Relaxed crystal structures

KCoMn2O6 (Cmcm), relaxed in r2SCAN+U:
{"group": "Cmcm", "cell": {"a": 8.509, "b": 4.904, "c": 12.82}, "sites": [["Co", "4a", 0, 0, 0], ["Mn", "8e", 0.333, 0, 0], ["K", "4c", 0, 0.686, 0.25], ["O", "8f", 0, 0.3364, 0.0767], ["O", "16h", 0.3327, 0.3322, 0.0765]]}

KMn2GaO6 (Cmcm), relaxed in r2SCAN+U:
{"group": "Cmcm", "cell": {"a": 8.632, "b": 5, "c": 12.866}, "sites": [["Ga", "4a", 0, 0, 0], ["Mn", "8e", 0.3329, 0, 0], ["K", "4c", 0, 0.67, 0.25], ["O", "8f", 0, 0.3461, 0.0768], ["O", "16h", 0.3288, 0.3272, 0.0766]]}

CsMn2GaO6 (Cmcm), relaxed in r2SCAN+U:
{"group": "Cmcm", "cell": {"a": 8.658, "b": 5.004, "c": 14.283}, "sites": [["Ga", "4a", 0, 0, 0], ["Mn", "8e", 0.333, 0, 0], ["Cs", "4c", 0, 0.6731, 0.25], ["O", "8f", 0, 0.3443, 0.0688], ["O", "16h", 0.328, 0.3278, 0.069]]}
